Relaxed surfaces of HoGeTe3 (R-3)

Miller indices refer to the conventional cell with roughly a = 7.4 Å, c = 21.2 Å. A slab's termination, or an adsorbate's site, needn't be the most stable one. Unless it was free, the lattice is the bulk crystal's, which may come from another functional.

A (0001) slab (4 Ge, 4 Ho and 12 Te atoms), relaxed in r2SCAN+rVV10:
20
Lattice="7.2817 0 0 -3.6408 6.3061 0 0 0 26.4462" pbc="T T F"
Te 2.476 0 7.657
Te -1.238 2.144 7.657
Te 2.403 4.162 7.657
Ge 0 0 8.401
Ho 3.641 2.102 9.593
Ho 0 4.204 9.592
Ge 0 0 10.805
Te 4.8 0.001 11.534
Te 1.241 2.149 11.534
Te 4.881 4.157 11.534
Te 2.401 0.047 14.912
Te 6.04 2.055 14.912
Te 2.482 4.203 14.912
Ge 0 4.204 15.642
Ho 0 0 16.854
Ho 3.641 2.102 16.854
Ge 0 4.204 18.046
Te 4.879 0.042 18.789
Te 1.238 2.06 18.789
Te 4.806 4.204 18.789

A (0001) slab (6 Ge, 6 Ho and 18 Te atoms), relaxed in r2SCAN+rVV10 with the first 10 atoms held:
30
Lattice="7.2817 0 0 -3.6408 6.3061 0 0 0 33.6777" pbc="T T F"
Te 2.402 0.048 14.901
Te 6.039 2.056 14.901
Te 2.481 4.202 14.901
Ge 0 4.204 15.636
Ho 0 0 16.838
Ho 3.641 2.102 16.84
Ge 0 4.204 18.042
Te 4.884 0.046 18.776
Te 1.239 2.054 18.776
Te 4.8 4.206 18.776
Te 2.476 0 7.657
Te -1.238 2.144 7.657
Te 2.403 4.162 7.657
Ge 0 0 8.401
Ho 3.641 2.102 9.593
Ho 0 4.204 9.592
Ge 0 0 10.805
Te 4.8 0.001 11.534
Te 1.241 2.149 11.534
Te 4.881 4.157 11.534
Te -1.159 2.101 22.144
Te 2.401 4.252 22.144
Te -1.241 6.259 22.144
Ge 3.641 2.102 22.873
Ho 0 0 24.085
Ho 0 4.204 24.086
Ge 3.641 2.102 25.277
Te 1.165 2.102 26.02
Te -2.403 4.246 26.02
Te 1.238 6.264 26.02
